Relaxed structures from a DFT study of interstitial H in amorphous InGaZnO4

They can include metastable forms and reference structures, such as a clean host or a free molecule. Learned potentials proposed many of the starting structures, and made any amorphous part.

A periodic cell (24 Ga, 1 H, 24 In, 96 O and 24 Zn atoms, charge -1), relaxed in r2SCAN:
169
Lattice="12.747 0 0 0 12.747 0 0 0 12.747" pbc="T T T"
O 2.806 4.435 0.027
O 6.809 2.916 0.104
In 7.165 10.191 0.145
In 8.73 1.803 0.155
O 10.052 3.426 0.263
O 10.473 6.95 0.277
O 6.754 5.666 0.386
O 8.324 12.277 0.367
Zn 5.089 2.04 0.483
O 6.051 8.441 0.631
O 9.183 9.637 0.639
Ga 10.165 11.457 0.571
In 3.36 11.627 0.618
O 11.312 0.195 0.76
In 0.032 3.185 0.815
O 1.092 6.716 1.092
O 11.994 10.383 1.062
Zn 4.026 8.725 1.24
O 1.46 12.478 1.226
O 3.904 0.823 1.446
H 11.723 9.62 1.621
Zn 7.01 7.104 1.66
Zn 3.378 4.001 1.786
Zn 6.725 4.238 1.803
Zn 10.093 4.02 2.078
Ga 10.409 6.983 2.083
O 8.232 1.767 2.224
O 1.743 2.94 2.162
O 5.088 3.226 2.2
Zn 12.405 12.143 2.234
Ga 2.138 1.104 2.353
O 11.553 2.75 2.444
O 7.108 10.398 2.386
O 3.927 10.467 2.38
In 7.86 12.505 2.484
O 9.722 11.468 2.576
O 11.293 5.514 2.655
O 8.622 7.323 2.679
O 11.121 8.56 2.822
In 9.019 9.431 2.831
O 8.347 4.452 2.92
O 3.493 7.769 2.873
In 1.544 6.903 3.084
Zn 5.077 1.562 3.243
O 6.219 6.108 3.221
Ga 5.519 10.663 3.287
O 3.017 5.184 3.392
O 0.555 0.855 3.483
O 5.936 12.478 3.581
Ga 4.476 6.429 3.661
O 3.211 1.497 3.959
O 1.233 8.815 4.02
O 12.059 11.109 3.962
Ga 11.893 2.159 4.145
Ga 12.201 9.301 4.115
Zn 3.014 9.716 4.102
In 8.377 2.627 4.166
Ga 8.001 5.93 4.188
In 2.268 3.435 4.484
O 8.379 0.316 4.603
In 10.101 11.818 4.642
In 11.417 5.259 4.719
O 5.097 9.549 4.666
O 10.26 3.338 4.842
O 6.412 2.045 4.86
O 0.531 6.32 4.855
O 9.165 9.769 4.871
O 0.252 3.464 5.029
O 9.686 6.422 4.986
O 2.374 11.495 5.03
Zn 0.42 12.402 4.983
O 11.268 0.792 5.229
Ga 6.649 0.213 5.401
Ga 3.213 0.348 5.422
O 4.422 6.919 5.421
O 7.591 4.524 5.502
O 3.886 3.631 5.786
O 7.327 7.234 5.768
Ga 5.702 8.235 5.833
Zn 5.818 3.557 5.882
O 11.811 8.889 5.92
O 4.856 12.66 6.05
In 9.369 8.15 6.18
In 0.83 7.737 6.335
Zn 3.717 5.521 6.528
O 2.189 1.336 6.596
Zn 9.658 3.824 6.717
O 10.183 11.566 6.701
O 2.317 9.08 6.789
O 11.428 4.95 6.879
Zn 1.913 10.905 6.885
O 0.218 11.963 6.856
Ga 0.175 3.82 7.037
O 1.881 4.542 7.076
Ga 7.321 5.655 7.074
Zn 11.749 10.441 7.119
O 7.14 12.168 7.076
O 5.603 4.913 7.322
In 10.816 0.772 7.448
O 5.547 8.943 7.496
O 9.281 2.123 7.596
O 12.495 2.127 7.599
Ga 8.635 11.319 7.722
In 3.15 2.873 7.812
Ga 1.036 0.619 8.01
O 10.135 7.315 7.99
O 8.466 9.498 8.016
O 8.671 4.806 8.106
O 3.359 6.759 8.107
In 5.22 12.377 8.071
O 4.78 1.716 8.321
O 0.287 7.155 8.33
In 3.686 8.868 8.407
Ga 11.489 5.975 8.521
O 2.284 11.976 8.484
O 6.995 6.815 8.572
O 0.085 4.498 9.011
O 11.705 9.973 8.993
In 1.802 5.681 9.119
In 5.079 5.939 9.105
O 9.585 12.097 9.091
O 12.127 0.34 9.243
Zn 9.998 8.895 9.188
O 1.813 1.887 9.311
O 4.69 10.727 9.268
O 3.471 4.348 9.383
In 6.744 8.886 9.353
In 8.728 2.849 9.493
In 8.715 6.367 9.76
Zn 0.271 8.578 9.764
O 2.116 9.413 9.802
In 12.599 2.532 9.927
O 6.096 0.196 10.015
Ga 5.547 1.941 9.993
O 6.692 3.319 9.967
Ga 11.388 11.555 10.028
O 10.694 3.09 10.237
O 10.77 5.986 10.243
O 4.835 8.015 10.203
Ga 2.07 11.249 10.166
O 7.134 10.56 10.748
Zn 8.498 12.161 10.749
Ga 5.359 11.477 10.847
O 8.579 1.32 10.938
O 1.88 6.724 10.945
O 8.636 4.679 11.025
Zn 2.545 1.38 11.072
O 5.421 5.376 11.068
O 7.435 7.637 11.055
O 0.426 11.38 11.114
Zn 3.862 4.119 11.243
O 3.188 12.258 11.246
Zn 3.114 8.404 11.259
O 4.31 2.212 11.398
Ga 10.549 4.463 11.494
O 10.293 11.155 11.452
O 12.353 8.42 11.573
Ga 6.936 4.349 11.656
In 10.081 8.598 11.717
O 0.727 1.928 11.894
Ga 5.809 7.08 11.962
O 12.324 4.686 12.214
Zn 0.143 0.115 12.396
Zn 12.358 6.635 12.43
Zn 0.617 9.8 12.513
Ga 2.389 6.198 12.645
O 5.33 11.255 12.647
O 3.958 7.18 12.713
O 2.565 9.687 12.729

A periodic cell (24 Ga, 1 H, 24 In, 96 O and 24 Zn atoms, charge -1), relaxed in HSE06:
169
Lattice="12.747 0 0 0 12.747 0 0 0 12.747" pbc="T T T"
O 2.849 4.453 0.032
O 6.798 2.917 0.095
In 7.164 10.192 0.148
In 8.7 1.808 0.158
O 9.996 3.434 0.264
O 10.485 6.969 0.299
O 6.746 5.661 0.377
O 8.323 12.275 0.385
Zn 5.07 2.041 0.478
O 6.072 8.437 0.625
O 9.181 9.646 0.634
Ga 10.164 11.457 0.572
In 3.365 11.624 0.609
O 11.319 0.179 0.776
In 0.05 3.175 0.812
O 1.117 6.692 1.107
O 11.994 10.372 1.066
Zn 4.036 8.721 1.231
O 1.473 12.475 1.231
O 3.912 0.805 1.461
H 11.722 9.617 1.626
Zn 7.017 7.091 1.661
Zn 3.369 4.003 1.803
Zn 6.724 4.225 1.791
O 1.745 2.925 2.137
Zn 10.1 4.029 2.073
Ga 10.406 7 2.101
O 8.21 1.756 2.222
O 5.083 3.216 2.189
Zn 12.418 12.133 2.235
Ga 2.146 1.102 2.354
O 11.567 2.763 2.432
O 7.114 10.397 2.389
O 3.944 10.466 2.375
In 7.868 12.498 2.49
O 9.715 11.463 2.588
O 11.268 5.526 2.679
O 8.623 7.339 2.683
O 3.506 7.733 2.845
O 11.121 8.57 2.834
In 9.024 9.437 2.835
O 8.338 4.444 2.924
In 1.56 6.91 3.092
Zn 5.077 1.556 3.242
O 6.221 6.107 3.227
Ga 5.529 10.659 3.29
O 3.012 5.171 3.419
O 0.565 0.863 3.483
O 5.951 12.47 3.588
Ga 4.479 6.418 3.667
O 3.208 1.51 3.968
O 1.247 8.832 3.969
O 12.059 11.114 3.964
Ga 11.907 2.168 4.13
In 8.381 2.622 4.149
Ga 12.219 9.307 4.112
Zn 3.004 9.755 4.079
Ga 7.993 5.917 4.19
In 2.277 3.431 4.513
O 8.386 0.313 4.595
In 10.107 11.822 4.639
In 11.408 5.274 4.729
O 5.095 9.547 4.663
O 10.25 3.344 4.835
O 6.432 2.047 4.859
O 0.513 6.361 4.851
O 9.183 9.757 4.874
O 0.263 3.47 5.021
O 9.669 6.421 4.993
O 2.385 11.514 5.041
Zn 0.42 12.409 4.978
O 11.264 0.805 5.209
Ga 6.657 0.219 5.395
Ga 3.221 0.363 5.434
O 4.423 6.913 5.42
O 7.578 4.531 5.507
O 3.889 3.622 5.809
O 7.316 7.241 5.774
Ga 5.69 8.236 5.836
Zn 5.82 3.555 5.887
O 11.851 8.913 5.915
O 4.866 12.683 6.056
In 9.336 8.142 6.18
In 0.817 7.739 6.357
Zn 3.724 5.52 6.543
O 2.195 1.339 6.608
Zn 9.65 3.823 6.717
O 10.178 11.587 6.693
O 2.29 9.079 6.815
O 0.212 11.974 6.848
O 11.433 4.951 6.876
Zn 1.908 10.913 6.885
Ga 0.175 3.823 7.039
O 1.881 4.531 7.075
Ga 7.313 5.655 7.075
Zn 11.739 10.455 7.117
O 7.144 12.173 7.068
O 5.599 4.923 7.335
In 10.827 0.78 7.427
O 5.535 8.934 7.501
O 9.306 2.126 7.62
O 12.496 2.131 7.591
Ga 8.636 11.32 7.716
In 3.144 2.871 7.828
Ga 1.029 0.619 8.01
O 10.133 7.326 7.976
O 8.456 9.503 8.012
O 8.666 4.812 8.098
O 3.347 6.761 8.115
In 5.24 12.392 8.067
O 4.762 1.71 8.341
O 0.281 7.146 8.335
In 3.681 8.87 8.406
Ga 11.48 5.978 8.517
O 2.249 11.974 8.493
O 6.997 6.815 8.568
O 0.086 4.496 9.008
O 11.704 9.979 8.988
In 1.797 5.678 9.123
In 5.073 5.963 9.101
O 9.582 12.078 9.086
O 12.113 0.344 9.227
Zn 9.993 8.901 9.186
O 4.675 10.756 9.247
O 1.796 1.893 9.31
In 6.749 8.867 9.348
O 3.462 4.357 9.376
In 8.739 2.829 9.509
In 8.708 6.349 9.754
Zn 0.269 8.586 9.766
O 2.121 9.417 9.805
In 12.591 2.529 9.914
O 6.097 0.19 10.012
Ga 5.547 1.931 9.999
O 6.71 3.288 9.971
Ga 11.386 11.557 10.02
O 10.751 5.966 10.227
O 4.834 8.025 10.173
Ga 2.062 11.25 10.172
O 10.697 3.078 10.252
O 7.131 10.539 10.746
Ga 5.384 11.454 10.825
Zn 8.525 12.153 10.755
O 1.891 6.706 10.948
O 8.584 1.314 10.953
O 8.632 4.671 11.014
O 5.437 5.375 11.044
O 7.426 7.616 11.034
Zn 2.536 1.38 11.064
O 0.415 11.381 11.108
Zn 3.875 4.125 11.23
Zn 3.116 8.403 11.252
O 3.155 12.263 11.261
O 4.304 2.214 11.392
Ga 10.54 4.45 11.499
O 10.297 11.185 11.454
Ga 6.938 4.341 11.644
O 12.364 8.409 11.576
In 10.09 8.586 11.725
O 0.708 1.929 11.888
Ga 5.826 7.068 11.963
O 12.295 4.678 12.248
Zn 0.143 0.111 12.403
Zn 12.364 6.632 12.462
Zn 0.614 9.8 12.512
Ga 2.41 6.202 12.647
O 5.323 11.236 12.622
O 3.975 7.19 12.685
O 2.569 9.689 12.731

A periodic cell (24 Ga, 24 In, 96 O and 24 Zn atoms), relaxed in r2SCAN:
168
Lattice="12.747 0 0 0 12.747 0 0 0 12.747" pbc="T T T"
O 2.701 4.362 0.006
O 2.463 9.69 0.01
In 9.067 1.699 0.072
O 6.834 2.95 0.068
O 3.765 7.128 0.124
In 7.09 10.194 0.136
O 10.848 0.452 0.209
O 9.989 3.569 0.206
O 8.222 12.143 0.224
O 6.766 5.765 0.284
O 10.447 6.908 0.277
Zn 5.143 2.042 0.454
O 5.999 8.389 0.544
Ga 10.165 11.455 0.5
In 3.32 11.643 0.615
O 9.062 9.555 0.671
In 0.116 3.224 0.768
O 11.956 10.792 0.946
O 0.996 6.66 1.119
O 1.449 12.563 1.147
Zn 3.895 8.768 1.282
O 3.912 0.846 1.428
Zn 7.016 7.147 1.637
Zn 6.778 4.204 1.687
Zn 3.394 4.011 1.761
Zn 10.107 4.027 2.037
O 8.312 1.725 2.097
Ga 10.389 6.969 2.098
O 1.748 2.97 2.182
O 5.102 3.255 2.159
Ga 2.147 1.139 2.321
O 11.562 2.716 2.335
Zn 12.599 11.96 2.294
O 7.061 10.372 2.377
O 3.885 10.486 2.396
In 7.816 12.495 2.369
O 9.698 11.525 2.498
O 11.288 5.498 2.647
O 8.599 7.305 2.686
O 11.054 8.523 2.845
In 9.03 9.452 2.797
O 8.328 4.436 2.865
O 3.444 7.82 2.942
In 1.512 6.901 3.087
Zn 5.057 1.579 3.199
O 6.197 6.161 3.194
Ga 5.492 10.67 3.294
O 0.539 0.805 3.408
O 3.021 5.206 3.363
O 5.924 12.489 3.534
Ga 4.461 6.456 3.663
O 3.193 1.512 3.941
In 8.376 2.58 4.048
O 12.034 11.094 4.019
Ga 11.899 2.166 4.052
Ga 7.979 5.91 4.125
O 1.177 8.803 4.056
Ga 12.136 9.284 4.076
Zn 2.989 9.695 4.132
O 8.359 0.337 4.541
In 2.284 3.469 4.472
In 10.069 11.843 4.589
In 11.402 5.258 4.705
O 5.079 9.578 4.702
O 6.404 2.064 4.782
O 10.243 3.333 4.761
O 9.163 9.816 4.828
O 0.523 6.293 4.855
O 0.258 3.438 4.987
O 9.65 6.394 4.971
O 2.348 11.503 5.011
Zn 0.401 12.434 4.979
O 11.271 0.813 5.156
Ga 6.632 0.24 5.344
Ga 3.203 0.351 5.391
O 4.406 6.923 5.433
O 7.542 4.556 5.455
O 3.9 3.623 5.788
Zn 5.817 3.604 5.788
O 7.308 7.256 5.815
Ga 5.683 8.244 5.84
O 11.749 8.889 5.911
O 4.848 12.672 6.011
In 9.372 8.158 6.098
In 0.796 7.77 6.279
O 2.188 1.32 6.591
Zn 9.614 3.816 6.615
Zn 3.723 5.532 6.557
O 10.162 11.648 6.699
O 2.307 9.083 6.764
O 0.184 11.98 6.84
O 11.434 4.92 6.85
Zn 1.884 10.911 6.852
Ga 0.2 3.815 6.994
O 1.905 4.556 7.043
Ga 7.275 5.698 7.033
O 7.12 12.214 7.039
Zn 11.714 10.47 7.077
In 10.847 0.839 7.333
O 5.587 4.951 7.325
O 5.531 8.867 7.543
O 9.275 2.127 7.556
O 12.522 2.129 7.578
Ga 8.6 11.34 7.662
In 3.155 2.84 7.8
O 8.422 9.494 7.789
O 10.175 7.285 7.925
Ga 1.018 0.61 7.999
O 8.639 4.801 7.99
In 5.212 12.362 8.033
O 3.411 6.783 8.206
O 0.331 7.166 8.297
O 4.759 1.662 8.355
In 3.65 8.886 8.387
Ga 11.573 5.967 8.473
O 2.218 11.945 8.47
O 6.994 6.794 8.73
Zn 9.967 8.994 8.943
O 0.111 4.481 8.97
O 11.662 9.941 8.965
In 1.814 5.674 9.104
O 11.965 0.33 9.195
In 5.096 5.881 9.161
O 4.604 10.714 9.195
O 9.408 11.868 9.219
O 1.779 1.848 9.312
In 6.823 8.887 9.286
In 8.712 2.856 9.446
O 3.448 4.307 9.362
In 8.884 6.297 9.538
Zn 0.26 8.571 9.749
O 2.116 9.383 9.822
In 12.565 2.511 9.917
O 6.66 3.325 9.907
O 6.092 0.119 10.038
Ga 5.569 1.893 10.006
Ga 11.258 11.534 10.013
O 10.67 3.138 10.199
O 10.882 6.033 10.218
Ga 1.994 11.238 10.151
O 8.812 8.263 10.371
O 5.033 7.93 10.459
O 6.961 10.452 10.722
Zn 8.153 12.229 10.692
Ga 5.199 11.419 10.825
O 8.499 1.36 10.884
O 8.619 4.762 10.928
O 1.869 6.724 10.938
O 0.365 11.422 11.05
Zn 2.504 1.323 11.077
O 5.311 5.276 11.131
Zn 3.765 4.007 11.225
O 3.189 12.198 11.202
Zn 3.043 8.399 11.313
O 4.298 2.137 11.386
O 10.339 10.78 11.437
Ga 10.556 4.52 11.452
Ga 6.947 4.331 11.595
O 12.317 8.429 11.564
O 0.7 1.894 11.876
In 10.199 8.679 11.91
Ga 5.471 6.941 12.119
O 12.365 4.689 12.151
Zn 12.688 0.11 12.422
Zn 12.314 6.625 12.425
Ga 2.235 6.112 12.639
Zn 0.482 9.915 12.552
O 5.244 11.214 12.634
